Relaxed structures from a DFT study of interstitial H near the interface of GeO2 on Ge(001)

They can include metastable forms and reference structures, such as a clean host or a free molecule. Learned potentials proposed many of the starting structures, and made any amorphous part.

A periodic cell (Ge124H7O63, charge -1), relaxed in r2SCAN:
194
Lattice="11.3532 0 0 0 11.3532 0 0.4811 -0.3806 28.5721" pbc="T T T"
O 5 4.823 0.101
H 4.343 9.273 0.059
O 5.776 0.569 0.586
O 3.154 2.823 0.805
O 8.571 8.221 0.78
H 11.127 5.425 1.009
Ge 7.203 1.365 1.316
Ge 2.023 7.437 1.294
Ge 9.752 9.467 1.312
Ge 1.965 1.649 1.441
Ge 4.271 4.022 1.508
Ge 10.174 4.356 1.54
Ge 3.858 9.167 1.488
Ge 7.447 7.109 1.666
Ge 8.595 11.184 2.649
Ge 2.935 5.624 2.746
Ge 0.186 8.397 2.662
Ge 3.047 11.178 2.704
Ge 0.179 2.748 2.76
Ge 5.908 2.788 2.829
Ge 5.728 8.352 2.86
Ge 8.734 5.592 3.035
Ge 10.067 1.257 4.085
Ge 1.521 9.88 4.15
Ge 4.484 1.253 4.159
Ge 1.548 4.193 4.204
Ge 7.185 9.853 4.176
Ge 7.25 4.16 4.322
Ge 4.39 6.897 4.272
Ge 10.215 7.04 4.273
Ge 3.019 2.718 5.542
Ge 8.712 2.686 5.598
Ge 2.952 8.407 5.575
Ge 8.676 8.451 5.577
Ge 0.111 11.257 5.591
Ge 5.801 5.537 5.716
Ge 0.197 5.58 5.698
Ge 5.849 11.251 5.66
Ge 1.545 1.349 6.978
Ge 10.105 4.122 7.042
Ge 7.263 7.017 7.012
Ge 4.397 9.804 7.007
Ge 10.069 9.846 7.045
Ge 7.29 1.304 7.052
Ge 4.372 4.115 7.08
Ge 1.614 6.994 7.085
Ge 2.961 -0.107 8.365
Ge 5.848 2.715 8.44
Ge 8.667 5.572 8.41
Ge 0.144 8.404 8.447
Ge 5.842 8.412 8.445
Ge 8.678 -0.108 8.496
Ge 0.228 2.791 8.481
Ge 2.943 5.516 8.526
Ge 4.443 1.227 9.777
Ge 7.264 4.163 9.843
Ge 1.593 9.826 9.833
Ge 10.138 1.331 9.853
Ge 4.431 6.97 9.854
Ge 10.088 6.956 9.861
Ge 7.267 9.799 9.905
Ge 1.722 3.991 10.055
Ge 8.713 2.776 11.245
Ge 11.534 5.521 11.217
Ge 5.799 -0.142 11.278
Ge 11.526 -0.141 11.257
Ge 5.849 5.56 11.279
Ge 3.025 8.424 11.259
Ge 8.683 8.366 11.288
Ge 3.377 2.346 11.652
H 4.361 1.388 12.557
Ge 7.201 1.395 12.576
Ge 1.564 6.999 12.613
Ge 10.106 4.182 12.717
Ge 7.235 6.97 12.718
Ge 10.127 9.796 12.68
Ge 1.552 1.194 12.766
Ge 4.475 4.207 12.791
Ge 4.378 9.835 12.768
Ge 8.629 -0.039 13.879
Ge 11.54 2.693 14.075
Ge 2.956 5.627 14.076
Ge 8.674 5.596 14.15
Ge 5.779 8.363 14.14
Ge 11.589 8.376 14.125
Ge 5.891 2.739 14.181
Ge 2.971 -0.148 14.304
Ge 7.32 9.85 15.306
Ge 10.062 1.236 15.377
Ge 1.644 4.105 15.465
Ge 10.179 6.945 15.549
Ge 4.529 1.257 15.649
Ge 7.304 4.163 15.605
Ge 4.278 7.011 15.623
Ge 1.565 9.736 15.757
Ge 9.17 8.926 16.566
Ge 10.894 10.745 16.72
Ge 8.993 2.883 16.813
Ge 3.346 3.029 16.91
Ge 11.383 5.255 16.869
Ge 5.652 5.45 16.886
Ge 6.038 11.121 16.897
Ge 2.959 8.373 17.308
O 10.2 4.035 17.374
O 4.49 4.255 17.534
H 6.932 0.601 17.815
H 0.643 5.682 18.183
O 6.371 6.438 18.194
O 8.418 8.801 18.186
O 10.796 0.142 18.348
O 8.487 2.154 18.36
O 2.508 2.485 18.384
Ge 4.716 9.715 18.384
O 2.143 7.42 18.652
O 3.965 11.082 19.242
O 10.7 7.481 19.373
O 6.732 3.895 19.565
Ge 9.21 8.382 19.681
O 5.524 8.755 19.659
O 1.114 9.741 19.707
Ge 8.246 3.024 19.841
Ge 6.362 7.224 19.756
Ge 0.979 8.002 19.833
Ge 11.071 10.784 19.907
Ge 2.602 2.966 20.054
O 9.61 4.037 20.216
O 3.838 4.172 20.308
O 1.118 3.769 20.476
O 7.968 7.453 20.465
O 9.718 9.836 20.527
Ge 5.502 4.413 20.72
Ge 3.969 0.229 20.899
O 5.642 6.139 20.948
O 11.483 0.735 20.958
O 2.858 1.56 21.058
O 8.038 1.917 21.177
O 5.593 0.702 21.345
Ge 10.956 3.905 21.318
O 1.261 7.6 21.514
O 3.499 10.228 21.889
Ge 6.563 1.922 22.121
O 10.898 5.431 22.12
O 5.874 3.534 22.191
Ge 11.228 1.094 22.646
O 10.688 2.75 22.595
O 5.692 8.42 22.589
Ge 0.435 6.738 22.805
O 10.043 -0.008 23.244
Ge 4.42 9.503 23.175
O 3.392 2.832 23.599
O 10.456 7.572 23.632
O 1.278 0.97 23.686
O 7.712 6.433 23.718
O 6.971 1.535 23.757
Ge 6.122 7.187 23.787
O 1.71 6.253 23.907
H 3.909 3.546 23.991
O 4.679 6.151 23.975
O 3.225 8.632 24.106
O 5.017 10.831 24.147
Ge 2.093 2.227 24.59
Ge 9.247 6.735 24.621
Ge 3.192 6.946 24.564
O 7.917 10.359 24.624
Ge 6.553 0.102 24.654
Ge 9.518 -0.275 24.897
O 0.984 3.539 24.884
O 10.045 5.252 25.111
O 6.036 8.246 25.194
O 10.474 9.787 25.555
H 9.497 0.979 25.746
O 2.804 1.511 26.016
Ge 11.24 4.312 25.987
O 8.744 7.639 26.047
O 6.41 0.675 26.301
O 3.096 6.722 26.296
Ge 7.098 8.015 26.55
O 1.694 10.187 26.469
O 10.379 3.01 26.796
O 0.454 7.725 26.886
Ge 11.521 9.443 26.884
Ge 2.65 0.147 27.081
O 0.871 5.107 27.205
O 6.395 6.603 27.287
Ge 1.737 6.637 27.435
O 6.919 9.462 27.517
O 4.191 10.758 27.457
Ge 5.929 10.933 27.565
O 8.116 4.351 27.651
Ge 9.351 3.224 28.219
O 10.803 9.911 28.412
O 1.77 0.649 28.504
O 8.594 1.649 28.51
Ge 6.946 5.406 28.45

A periodic cell (Ge124H7O63, charge -1), relaxed in r2SCAN:
194
Lattice="11.3532 0 0 0 11.3532 0 0.4811 -0.3806 28.5721" pbc="T T T"
H 4.34 9.269 0.041
O 5.003 4.823 0.096
O 5.792 0.566 0.576
O 3.158 2.822 0.804
O 8.573 8.223 0.773
H 11.141 5.421 1.004
Ge 7.218 1.362 1.305
Ge 2.03 7.425 1.278
Ge 9.758 9.464 1.304
Ge 1.965 1.646 1.425
Ge 4.279 4.019 1.502
Ge 10.18 4.352 1.521
Ge 3.859 9.159 1.47
Ge 7.45 7.106 1.649
Ge 0.193 8.388 2.644
Ge 8.604 11.181 2.641
Ge 0.179 2.743 2.745
Ge 2.944 5.624 2.739
Ge 3.049 11.171 2.685
Ge 5.917 2.782 2.817
Ge 5.731 8.35 2.843
Ge 8.741 5.59 3.015
Ge 4.487 1.246 4.139
Ge 10.069 1.256 4.079
Ge 1.521 9.874 4.133
Ge 1.551 4.188 4.184
Ge 7.184 9.852 4.16
Ge 7.257 4.165 4.305
Ge 4.396 6.902 4.266
Ge 10.217 7.039 4.255
Ge 3.022 2.713 5.519
Ge 8.706 2.685 5.589
Ge 2.958 8.417 5.567
Ge 8.675 8.449 5.557
Ge 0.113 11.249 5.578
Ge 5.847 11.247 5.645
Ge 5.813 5.541 5.704
Ge 0.199 5.574 5.674
Ge 1.57 1.325 6.958
Ge 7.277 1.307 7.04
Ge 10.101 4.131 7.023
Ge 7.275 7.019 7.005
Ge 4.398 9.812 7.008
Ge 10.064 9.84 7.029
Ge 4.394 4.092 7.051
Ge 1.607 6.995 7.06
Ge 2.977 -0.1 8.388
Ge 0.18 2.725 8.429
Ge 8.67 5.571 8.408
Ge 5.84 8.41 8.432
Ge 11.493 8.399 8.429
Ge 8.668 -0.102 8.468
Ge 5.846 2.71 8.454
Ge 3.008 5.55 8.467
Ge 4.387 1.302 9.837
Ge 7.264 4.165 9.84
Ge 1.582 9.818 9.812
Ge 10.108 1.318 9.859
Ge 1.576 4.134 9.887
Ge 4.459 6.959 9.864
Ge 10.074 6.975 9.855
Ge 7.233 9.84 9.877
Ge 11.52 -0.141 11.23
Ge 3.018 8.403 11.221
Ge 5.779 -0.098 11.27
Ge 3.014 2.717 11.303
Ge 8.698 2.777 11.252
Ge 5.847 5.524 11.303
Ge 11.492 5.558 11.278
Ge 8.655 8.4 11.273
Ge 7.188 1.405 12.602
Ge 1.61 6.981 12.633
Ge 1.579 1.239 12.659
Ge 10.092 4.167 12.747
Ge 7.24 6.979 12.703
Ge 4.374 9.817 12.697
Ge 10.124 9.803 12.666
Ge 4.44 4.114 12.77
Ge 8.613 -0.049 13.883
Ge 11.565 2.671 14.062
Ge 2.982 5.577 14.1
Ge 0.251 8.379 14.093
Ge 5.768 8.384 14.094
Ge 2.908 11.157 14.148
Ge 5.858 2.703 14.23
Ge 8.688 5.645 14.16
H 3.842 0.752 14.928
Ge 7.312 9.821 15.3
Ge 10.029 1.266 15.357
Ge 1.697 4.015 15.483
Ge 10.251 6.942 15.524
Ge 7.246 4.236 15.591
Ge 4.277 7.072 15.59
Ge 1.531 9.78 15.696
Ge 9.189 8.89 16.523
Ge 5.61 1.996 16.62
Ge 10.863 10.77 16.684
Ge 8.956 2.945 16.772
Ge 11.437 5.222 16.843
Ge 5.612 5.561 16.93
Ge 3.451 3.103 17.044
Ge 6.226 11.021 17.07
O 10.183 4.074 17.343
Ge 2.937 8.436 17.263
O 4.222 4.657 17.587
H 7.338 -0.092 18.102
O 8.429 8.702 18.131
H 0.667 5.667 18.166
O 6.417 6.455 18.248
O 10.867 0.167 18.312
O 8.509 2.171 18.317
O 2.448 2.627 18.45
Ge 4.715 9.69 18.408
O 2.085 7.477 18.58
O 3.946 11.069 19.244
O 10.688 7.483 19.409
O 6.724 3.863 19.576
Ge 9.197 8.394 19.658
O 5.392 8.688 19.734
Ge 8.255 3.002 19.814
Ge 6.347 7.23 19.814
Ge 0.97 8.014 19.826
O 1.103 9.756 19.781
Ge 11.064 10.815 19.883
Ge 2.594 2.994 20.139
O 9.616 4.015 20.218
O 3.871 4.152 20.405
O 9.671 9.893 20.443
O 7.947 7.534 20.503
O 1.145 3.807 20.655
Ge 5.541 4.392 20.774
Ge 3.956 0.219 20.899
O 11.43 0.782 20.936
O 5.707 6.11 21.023
O 2.836 1.537 21.074
O 8.053 1.859 21.124
O 5.585 0.685 21.342
Ge 10.919 3.903 21.372
O 1.281 7.536 21.486
O 3.487 10.227 21.903
Ge 6.601 1.875 22.102
O 5.946 3.498 22.228
O 10.826 5.429 22.177
Ge 11.188 1.091 22.636
O 10.613 2.736 22.634
O 5.692 8.414 22.584
Ge 0.427 6.728 22.793
O 10.041 -0.059 23.224
Ge 4.418 9.492 23.172
O 3.39 2.814 23.58
O 10.468 7.587 23.636
O 1.245 0.968 23.67
O 7.04 1.463 23.725
O 7.717 6.426 23.712
Ge 6.121 7.17 23.769
O 1.7 6.246 23.905
H 3.904 3.529 23.977
O 4.676 6.134 23.963
O 3.225 8.619 24.103
O 5.026 10.81 24.154
Ge 3.19 6.931 24.549
Ge 6.573 0.063 24.645
Ge 2.081 2.217 24.563
Ge 9.253 6.74 24.607
O 7.93 10.307 24.648
Ge 9.528 -0.306 24.884
O 0.992 3.545 24.866
O 10.043 5.26 25.123
O 6.027 8.225 25.181
O 10.506 9.777 25.548
H 9.506 0.958 25.718
O 2.791 1.494 25.988
Ge 11.245 4.309 25.97
O 8.745 7.641 26.037
O 6.427 0.665 26.284
O 3.096 6.709 26.285
Ge 7.098 8.011 26.531
O 1.723 10.151 26.491
O 10.385 3.003 26.777
O 11.803 7.71 26.912
Ge 11.535 9.43 26.887
Ge 2.653 0.144 27.069
O 0.877 5.089 27.199
O 6.399 6.599 27.277
Ge 1.743 6.619 27.424
O 6.907 9.45 27.509
O 4.198 10.781 27.471
O 8.115 4.338 27.642
Ge 5.94 10.934 27.553
Ge 9.361 3.219 28.199
Ge 6.951 5.401 28.435
O 10.806 9.913 28.408
O 1.767 0.662 28.485
O 8.611 1.642 28.501

A periodic cell (Ge124H7O63, charge -1), relaxed in r2SCAN:
194
Lattice="11.3532 0 0 0 11.3532 0 0.4811 -0.3806 28.5721" pbc="T T T"
O 5.005 4.817 0.098
H 4.348 9.274 0.053
O 5.782 0.565 0.574
O 3.161 2.816 0.806
O 8.581 8.212 0.775
H 11.136 5.415 1.004
Ge 7.21 1.357 1.308
Ge 2.034 7.431 1.287
Ge 9.76 9.46 1.309
Ge 1.972 1.641 1.44
Ge 4.28 4.015 1.506
Ge 10.18 4.347 1.532
Ge 3.868 9.162 1.483
Ge 7.455 7.101 1.66
Ge 8.599 11.175 2.643
Ge 2.946 5.621 2.742
Ge 0.196 8.389 2.657
Ge 3.056 11.17 2.702
Ge 0.182 2.739 2.755
Ge 5.918 2.78 2.824
Ge 5.739 8.348 2.854
Ge 8.743 5.583 3.029
Ge 10.069 1.248 4.08
Ge 1.531 9.871 4.147
Ge 4.495 1.245 4.155
Ge 1.554 4.189 4.194
Ge 7.191 9.848 4.177
Ge 7.26 4.153 4.318
Ge 4.4 6.897 4.268
Ge 10.219 7.037 4.266
Ge 3.027 2.714 5.529
Ge 8.71 2.669 5.599
Ge 2.973 8.413 5.578
Ge 8.685 8.446 5.577
Ge 0.108 11.241 5.582
Ge 5.82 5.544 5.707
Ge 0.204 5.575 5.688
Ge 5.856 11.246 5.663
Ge 1.565 1.321 6.953
Ge 10.105 4.12 7.027
Ge 7.269 7.024 7.019
Ge 4.428 9.788 7.024
Ge 7.313 1.274 7.066
Ge 4.404 4.098 7.056
Ge 1.618 6.996 7.072
Ge 10.069 9.843 7.052
Ge 0.19 2.725 8.439
Ge 5.865 2.703 8.434
Ge 8.673 5.569 8.403
Ge 0.152 8.4 8.445
Ge 2.975 11.236 8.361
Ge 3.014 5.554 8.482
Ge 5.911 8.457 8.484
Ge 8.641 11.178 8.533
Ge 4.339 1.342 9.771
Ge 10.123 1.293 9.849
Ge 7.264 4.167 9.835
Ge 1.593 9.829 9.831
Ge 1.56 4.156 9.902
Ge 4.473 6.987 9.85
Ge 10.063 6.98 9.856
Ge 7.105 9.966 10.058
Ge 8.732 2.784 11.222
Ge 3.02 8.405 11.241
Ge 8.63 8.423 11.23
Ge 0.193 -0.132 11.271
Ge 3.002 2.724 11.296
Ge 5.85 5.547 11.289
Ge 11.476 5.576 11.267
Ge 5.418 0.232 11.627
H 4.458 1.207 12.547
Ge 7.27 1.433 12.612
Ge 1.584 6.995 12.63
Ge 1.631 1.239 12.713
Ge 4.438 4.137 12.732
Ge 10.111 4.154 12.736
Ge 7.264 6.967 12.696
Ge 10.133 9.77 12.654
Ge 4.338 9.751 12.815
Ge 8.652 -0.066 13.867
Ge 11.57 2.668 14.073
Ge 2.973 5.592 14.066
Ge 8.681 5.598 14.148
Ge 5.799 8.322 14.145
Ge 0.24 8.381 14.124
Ge 5.886 2.744 14.172
Ge 2.974 -0.146 14.296
Ge 7.312 9.849 15.295
Ge 10.059 1.233 15.367
Ge 1.638 4.106 15.473
Ge 4.528 1.259 15.643
Ge 7.27 4.195 15.592
Ge 4.268 7.001 15.619
Ge 10.182 6.955 15.55
Ge 1.539 9.772 15.753
Ge 9.155 8.93 16.567
Ge 10.868 10.754 16.731
Ge 8.959 2.887 16.778
Ge 3.343 3.027 16.913
Ge 11.368 5.255 16.871
Ge 5.636 5.459 16.902
Ge 6.03 11.117 16.889
O 10.156 4.049 17.338
Ge 2.943 8.387 17.285
O 4.496 4.241 17.544
H 6.927 0.589 17.81
H 0.611 5.648 18.204
O 6.352 6.447 18.207
O 8.398 8.799 18.186
O 8.464 2.159 18.33
O 10.777 0.151 18.36
O 2.509 2.479 18.387
Ge 4.705 9.712 18.377
O 2.115 7.424 18.615
O 3.954 11.081 19.233
O 10.681 7.482 19.363
O 6.738 3.908 19.564
Ge 9.194 8.386 19.679
O 5.502 8.758 19.664
O 1.102 9.737 19.697
Ge 8.245 3.02 19.819
Ge 6.347 7.23 19.77
Ge 0.964 7.997 19.812
Ge 11.063 10.784 19.911
Ge 2.608 2.963 20.057
O 9.623 4.017 20.193
O 3.841 4.171 20.31
O 1.123 3.764 20.482
O 7.954 7.463 20.474
O 9.709 9.836 20.529
Ge 5.506 4.411 20.723
Ge 3.969 0.223 20.892
O 11.493 0.727 20.963
O 5.641 6.136 20.963
O 2.866 1.558 21.061
O 8.04 1.907 21.152
O 5.597 0.689 21.332
Ge 10.955 3.894 21.313
O 1.256 7.585 21.49
O 3.498 10.223 21.882
Ge 6.571 1.908 22.104
O 10.887 5.423 22.109
O 5.881 3.519 22.186
Ge 11.229 1.09 22.648
O 10.682 2.743 22.592
O 5.693 8.416 22.58
Ge 0.43 6.731 22.787
O 10.047 -0.017 23.241
Ge 4.42 9.498 23.167
O 3.398 2.829 23.599
O 10.453 7.567 23.617
O 1.278 0.968 23.689
O 6.987 1.518 23.738
O 7.711 6.424 23.707
Ge 6.12 7.178 23.775
O 1.708 6.25 23.889
H 3.916 3.54 23.994
O 4.676 6.143 23.961
O 3.225 8.626 24.097
O 5.02 10.825 24.138
Ge 3.189 6.939 24.55
Ge 6.558 0.093 24.643
Ge 2.096 2.227 24.589
Ge 9.246 6.73 24.608
O 7.92 10.346 24.62
Ge 9.519 -0.285 24.894
O 0.989 3.541 24.878
O 10.046 5.249 25.102
O 6.033 8.234 25.184
O 10.477 9.778 25.552
H 9.496 0.969 25.741
O 2.805 1.512 26.017
Ge 11.241 4.31 25.979
O 8.743 7.633 26.035
O 6.415 0.671 26.288
O 3.094 6.709 26.281
Ge 7.098 8.009 26.538
O 1.697 10.185 26.463
O 10.381 3.005 26.786
O 0.46 7.721 26.883
Ge 11.526 9.439 26.88
Ge 2.654 0.144 27.077
O 0.868 5.103 27.201
O 6.398 6.598 27.281
Ge 1.741 6.63 27.428
O 4.195 10.754 27.447
O 6.92 9.457 27.503
O 8.119 4.343 27.644
Ge 5.934 10.93 27.554
Ge 9.356 3.217 28.211
Ge 6.952 5.4 28.444
O 10.809 9.906 28.409
O 1.776 0.641 28.503
O 8.6 1.642 28.502

A periodic cell (Ge124H7O63, charge -1), relaxed in r2SCAN:
194
Lattice="11.3532 0 0 0 11.3532 0 0.4811 -0.3806 28.5721" pbc="T T T"
H 4.364 9.224 0.03
O 5.011 4.793 0.097
O 5.78 0.545 0.576
O 3.167 2.791 0.809
O 8.581 8.197 0.768
H 11.15 5.371 0.99
Ge 7.215 1.34 1.295
Ge 2.031 7.398 1.259
Ge 9.768 9.436 1.305
Ge 1.978 1.611 1.437
Ge 4.284 3.993 1.506
Ge 10.183 4.31 1.508
Ge 3.869 9.114 1.456
Ge 7.461 7.077 1.65
Ge 0.207 8.363 2.642
Ge 8.61 11.16 2.632
Ge 0.185 2.711 2.744
Ge 2.944 5.599 2.735
Ge 3.089 11.133 2.659
Ge 5.929 2.758 2.819
Ge 5.741 8.322 2.838
Ge 8.755 5.557 3.004
Ge 4.503 1.202 4.127
Ge 10.078 1.225 4.079
Ge 1.555 9.849 4.117
Ge 1.554 4.159 4.181
Ge 10.23 7.006 4.246
Ge 7.195 9.824 4.154
Ge 7.274 4.137 4.305
Ge 4.407 6.872 4.262
Ge 3.04 2.679 5.489
Ge 8.697 8.426 5.546
Ge 8.725 2.661 5.592
Ge 2.976 8.389 5.564
Ge 0.144 11.222 5.56
Ge 5.873 11.225 5.646
Ge 5.825 5.509 5.699
Ge 0.215 5.553 5.675
Ge 1.582 1.312 6.952
Ge 7.312 1.274 7.05
Ge 4.407 4.034 7.026
Ge 10.118 4.111 7.03
Ge 7.287 6.998 6.995
Ge 4.418 9.791 7.005
Ge 10.108 9.809 7.006
Ge 1.628 6.968 7.066
Ge 2.997 -0.107 8.378
Ge 0.203 2.712 8.443
Ge 5.872 2.687 8.442
Ge 3.034 5.496 8.432
Ge 8.689 5.565 8.406
Ge 0.17 8.387 8.433
Ge 5.863 8.391 8.43
Ge 8.742 11.226 8.455
Ge 4.413 1.284 9.832
Ge 7.284 4.147 9.828
Ge 4.469 6.905 9.818
Ge 1.61 9.823 9.817
Ge 7.306 9.813 9.844
Ge 10.157 1.294 9.894
Ge 1.6 4.121 9.903
Ge 10.104 6.962 9.858
Ge 5.866 -0.12 11.191
Ge 8.73 2.78 11.244
Ge 3.039 8.356 11.156
Ge 0.238 -0.14 11.305
Ge 3.044 2.701 11.322
Ge 5.877 5.53 11.28
Ge 11.517 5.565 11.294
Ge 8.695 8.387 11.287
Ge 4.569 9.647 12.499
Ge 7.207 1.394 12.573
Ge 1.603 7.034 12.649
Ge 4.436 4.167 12.741
Ge 7.283 6.941 12.705
Ge 10.14 9.81 12.694
Ge 1.623 1.288 12.777
Ge 10.106 4.166 12.759
H 3.698 10.535 13.657
Ge 8.64 -0.021 13.886
Ge 11.579 2.723 14.108
Ge 2.978 5.622 14.091
Ge 5.831 8.336 14.076
Ge 5.851 2.742 14.162
Ge 8.71 5.619 14.161
Ge 0.263 8.443 14.164
Ge 2.786 0.19 14.649
Ge 7.285 9.871 15.279
Ge 10.059 1.276 15.382
Ge 1.649 4.151 15.523
Ge 7.245 4.22 15.578
Ge 10.184 7.003 15.585
Ge 4.279 7.082 15.597
Ge 4.542 1.416 15.815
Ge 1.477 9.86 15.864
Ge 9.099 8.959 16.599
Ge 8.937 2.928 16.776
Ge 10.782 10.791 16.792
Ge 6.036 -0.21 16.902
Ge 11.358 5.298 16.908
Ge 5.657 5.566 16.912
Ge 3.393 3.217 17.022
O 10.122 4.101 17.336
Ge 2.948 8.456 17.297
O 4.459 4.493 17.692
H 7.001 0.551 17.808
O 6.471 6.513 18.186
O 8.359 8.854 18.229
O 8.437 2.189 18.32
H 0.584 5.651 18.261
O 10.708 0.197 18.412
O 2.539 2.582 18.445
Ge 4.713 9.752 18.401
O 2.1 7.487 18.607
O 3.962 -0.233 19.254
O 10.672 7.549 19.338
O 6.704 3.904 19.57
Ge 9.185 8.43 19.705
O 5.507 8.779 19.672
O 1.083 9.8 19.722
Ge 8.219 3.026 19.823
Ge 6.373 7.262 19.765
Ge 0.952 8.057 19.809
Ge 11.033 10.83 19.956
Ge 2.587 2.996 20.133
O 9.599 4.018 20.199
O 3.819 4.185 20.448
O 1.096 3.788 20.537
O 7.962 7.493 20.507
O 9.698 9.862 20.581
Ge 5.504 4.436 20.749
Ge 3.946 0.247 20.918
O 5.637 6.166 20.934
O 11.441 0.786 20.997
O 2.805 1.549 21.084
O 8.022 1.905 21.151
Ge 10.914 3.92 21.34
O 5.561 0.748 21.359
O 1.233 7.621 21.48
O 3.49 10.227 21.885
Ge 6.568 1.94 22.129
O 10.836 5.474 22.084
O 5.931 3.573 22.218
O 10.645 2.789 22.64
O 5.686 8.428 22.581
Ge 11.193 1.134 22.688
Ge 0.409 6.757 22.773
Ge 4.407 9.498 23.172
O 10.015 0.023 23.276
O 3.411 2.818 23.596
O 10.445 7.59 23.624
O 1.258 0.988 23.703
O 7.702 6.43 23.689
O 6.978 1.525 23.757
O 1.697 6.246 23.847
Ge 6.11 7.179 23.764
O 4.667 6.139 23.927
H 3.917 3.548 23.974
O 3.214 8.617 24.096
O 5 10.828 24.144
Ge 3.176 6.923 24.525
Ge 6.538 0.095 24.649
Ge 2.105 2.234 24.593
Ge 9.236 6.731 24.594
O 7.895 10.343 24.622
Ge 9.488 -0.283 24.922
O 1.013 3.563 24.875
O 10.036 5.241 25.062
O 6.014 8.216 25.185
O 10.451 9.775 25.559
H 9.449 0.954 25.792
O 2.816 1.514 26.017
Ge 11.221 4.303 25.952
O 8.729 7.616 26.03
O 3.078 6.657 26.25
O 6.392 0.667 26.296
O 1.681 10.203 26.432
Ge 7.085 7.993 26.536
O 10.362 2.986 26.742
O 0.471 7.719 26.834
Ge 11.526 9.432 26.866
Ge 2.649 0.141 27.07
O 0.815 5.099 27.194
O 6.387 6.584 27.284
Ge 1.726 6.607 27.403
O 6.915 9.446 27.493
O 4.182 10.736 27.453
O 8.118 4.33 27.626
Ge 5.922 10.914 27.556
Ge 9.353 3.196 28.182
Ge 6.952 5.38 28.436
O 10.83 9.881 28.41
O 1.77 0.636 28.495
O 8.592 1.623 28.479
